Relaxed structures: P63mc CdBr2(0001) [4H polytype] on R-3m Ge4As2Te7(0001)

1 cell of CdBr2(0001) on 1 of Ge4As2Te7(0001), with [2-1-10] along [1-210]; the film is strained by +3.8% and +3.8% in the plane and −3.0% along its normal. The learned potential PET-MAD placed the film on the substrate, for up to three pairs of terminations. DFT then relaxed up to 6 Å on each side of the interface, with the rest of the substrate held and the rest of the film rigid, and the same atoms of each slab alone.

The interface (2 As, 8 Br, 4 Cd, 4 Ge and 7 Te atoms), relaxed in r2SCAN+rVV10:
25
Lattice="4.1423 0 0 -2.0711 3.5873 0 0 0 60.48" pbc="T T F"
Te 0.001 0.001 7.66
As 0.001 2.392 9.197
Te 2.075 1.198 11.033
Ge 0 0 12.697
Te 0 2.392 14.493
Ge 2.071 1.196 16.206
Te 0 0 17.966
Ge 0 2.392 19.727
Te 2.071 1.196 21.44
Ge 0 0 23.235
Te 0.018 2.385 24.936
As 2.056 1.207 26.788
Te 0.007 0.001 28.297
Br 2.073 1.264 31.555
Cd 0.002 0.072 33.048
Br 0.001 2.467 34.533
Br -0.004 0.13 37.615
Cd 2.068 1.325 39.114
Br -0.003 2.52 40.618
Br 0.004 0.135 43.733
Cd 0.005 2.525 45.233
Br 2.076 1.329 46.736
Br 0.003 0.129 49.842
Cd 2.074 1.324 51.334
Br 0.002 2.52 52.824

The strained slab of P63mc CdBr2(0001) [4H polytype] alone (8 Br and 4 Cd atoms), relaxed in r2SCAN+rVV10:
12
Lattice="4.1423 0 0 -2.0711 3.5873 0 0 0 34.56" pbc="T T F"
Br 2.068 1.349 6.633
Cd -0.001 0.156 8.124
Br -0.002 2.546 9.616
Br -0.003 0.156 12.719
Cd 2.069 1.351 14.218
Br -0.002 2.546 15.722
Br 0.005 0.16 18.837
Cd 0.006 2.551 20.336
Br 2.077 1.355 21.84
Br 0.004 0.155 24.945
Cd 2.075 1.35 26.438
Br 0.003 2.546 27.927
